Relaxed crystal structures

NiSbO(PO4) (P-1), relaxed in r2SCAN+U+rVV10:
{"group": "P-1", "cell": {"a": 4.194, "b": 4.734, "c": 9.741, "alpha": 92.16, "beta": 95, "gamma": 91.38}, "sites": [["Ni", "2i", 0.0349, 0.2626, 0.0929], ["Sb", "2i", 0.283, 0.7789, 0.5765], ["P", "2i", 0.4869, 0.2576, 0.841], ["O", "2i", 0.2451, 0.0904, 0.443], ["O", "2i", 0.2452, 0.4051, 0.9271], ["O", "2i", 0.2698, 0.9102, 0.0707], ["O", "2i", 0.2757, 0.0301, 0.749], ["O", "2i", 0.346, 0.5167, 0.2384]]}

NiSbO(PO4) (P21/c), relaxed in r2SCAN+U+rVV10:
{"group": "P2_1/n", "cell": {"a": 7.17, "b": 11.078, "c": 5.127, "beta": 108.01}, "sites": [["Sb", "4e", 0.1851, 0.0957, 0.1197], ["Ni", "4e", 0.8131, 0.0794, 0.3624], ["P", "4e", 0.0225, 0.3482, 0.202], ["O", "4e", 0.1091, 0.3309, -0.0333], ["O", "4e", 0.8262, 0.4174, 0.0957], ["O", "4e", 0.1631, 0.4199, 0.4411], ["O", "4e", 0.9897, 0.2187, 0.2938], ["O", "4e", 0.0181, 0.9755, 0.2489]]}

NiSbO(PO4) (P-1), relaxed in r2SCAN+U+rVV10:
{"group": "P-1", "cell": {"a": 6.469, "b": 6.564, "c": 5.112, "alpha": 106.78, "beta": 96.95, "gamma": 110.52}, "sites": [["Sb", "2i", 0.2689, 0.0437, 0.1055], ["Ni", "2i", 0.8658, 0.7299, 0.3289], ["P", "2i", 0.6848, 0.3857, 0.6568], ["O", "2i", 0.7441, 0.4291, 0.3943], ["O", "2i", 0.428, 0.2153, 0.5802], ["O", "2i", 0.721, 0.6106, 0.8991], ["O", "2i", 0.8332, 0.2722, 0.7668], ["O", "2i", 0.9989, 0.0461, 0.2608]]}

YNiO(PO4) (P-1), relaxed in r2SCAN+U+rVV10:
{"group": "P-1", "cell": {"a": 7.007, "b": 6.368, "c": 5.063, "alpha": 99.07, "beta": 99.13, "gamma": 118.46}, "sites": [["Y", "2i", 0.2815, 0.0721, 0.1029], ["Ni", "2i", 0.8818, 0.7255, 0.3551], ["P", "2i", 0.6769, 0.3524, 0.7248], ["O", "2i", 0.6335, 0.3924, 0.4335], ["O", "2i", 0.4754, 0.1181, 0.7599], ["O", "2i", 0.7151, 0.5738, 0.9445], ["O", "2i", 0.87, 0.2996, 0.7705], ["O", "2i", 1.0026, 0.0614, 0.2683]]}

YNiO(PO4) (P21/c), relaxed in r2SCAN+U+rVV10:
{"group": "P2_1/n", "cell": {"a": 7.307, "b": 10.847, "c": 5.122, "beta": 107.18}, "sites": [["Y", "4e", 0.1766, 0.1046, 0.1118], ["Ni", "4e", 0.819, 0.0757, 0.3752], ["P", "4e", 0.0291, 0.351, 0.2221], ["O", "4e", 0.1364, 0.3141, 0.0111], ["O", "4e", 0.8441, 0.4198, 0.0737], ["O", "4e", 0.1551, 0.4318, 0.4505], ["O", "4e", 0.9859, 0.2266, 0.333], ["O", "4e", 0.0092, 0.9689, 0.256]]}

NiSbO(PO4) (P212121), relaxed in r2SCAN+U+rVV10:
{"group": "P2_12_12_1", "cell": {"a": 7.267, "b": 5.933, "c": 8.904}, "sites": [["Ni", "4a", 0.0152, 0.0009, 0.2565], ["Sb", "4a", 0.9766, 0.3065, 0.5789], ["P", "4a", 0.1858, 0.7884, 0.5402], ["O", "4a", 0.3316, 0.745, 0.6624], ["O", "4a", 1.019, 0.8998, 0.6094], ["O", "4a", 0.2497, 0.9481, 0.4098], ["O", "4a", 0.1365, 0.5575, 0.4638], ["O", "4a", 0.8989, 0.2468, 0.3739]]}

NiSbO(PO4) (C2/c), relaxed in r2SCAN+U+rVV10:
{"group": "C2/c", "cell": {"a": 12.613, "b": 5.07, "c": 12.913, "beta": 114.79}, "sites": [["Sb", "8f", 0.0291, 0.0381, 0.1338], ["Ni", "8f", 0.8591, 0.4694, 0.9348], ["P", "8f", 0.688, 0.9766, 0.8397], ["O", "8f", 0.7018, 0.681, 0.8628], ["O", "8f", 0.613, 0.0426, 0.7117], ["O", "8f", 0.8119, 0.0978, 0.8699], ["O", "8f", 0.6365, 0.1232, 0.9117], ["O", "8f", 0.0209, 0.2449, -0.0007]]}

NiSbO(PO4) (P21/c), relaxed in r2SCAN+U+rVV10:
{"group": "P2_1/c", "cell": {"a": 5.108, "b": 12.68, "c": 6.603, "beta": 111.55}, "sites": [["Sb", "4e", -0.0131, 0.1285, 0.9177], ["Ni", "4e", 0.3505, 0.9481, 0.779], ["P", "4e", 0.7105, 0.8498, 0.5207], ["O", "4e", 0.4438, 0.8909, 0.5405], ["O", "4e", 0.6671, 0.7306, 0.4617], ["O", "4e", 0.9792, 0.8625, 0.736], ["O", "4e", 0.783, 0.908, 0.3429], ["O", "4e", 0.2595, 0.0111, 0.0308]]}

MgSbO(PO4) (P-1), relaxed in r2SCAN+U+rVV10:
{"group": "P-1", "cell": {"a": 6.489, "b": 6.602, "c": 5.151, "alpha": 107.33, "beta": 97.08, "gamma": 110.28}, "sites": [["Sb", "2i", 0.2655, 0.0449, 0.1041], ["Mg", "2i", 0.8679, 0.7208, 0.3283], ["P", "2i", 0.6815, 0.3844, 0.6595], ["O", "2i", 0.7436, 0.4292, 0.4018], ["O", "2i", 0.4257, 0.2189, 0.5817], ["O", "2i", 0.7207, 0.6107, 0.9033], ["O", "2i", 0.8305, 0.2728, 0.7683], ["O", "2i", 0.9992, 0.0456, 0.2606]]}

MgSbO(PO4) (C2/c), relaxed in r2SCAN+U+rVV10:
{"group": "C2/c", "cell": {"a": 12.735, "b": 5.102, "c": 12.976, "beta": 115.01}, "sites": [["Sb", "8f", 0.0322, 0.0302, 0.1327], ["Mg", "8f", 0.8532, 0.4764, 0.937], ["P", "8f", 0.6881, 0.9835, 0.8375], ["O", "8f", 0.7034, 0.6907, 0.8622], ["O", "8f", 0.6158, 0.045, 0.7099], ["O", "8f", 0.8116, 0.1071, 0.8697], ["O", "8f", 0.6381, 0.126, 0.9102], ["O", "8f", 0.0225, 0.2436, 0.0006]]}
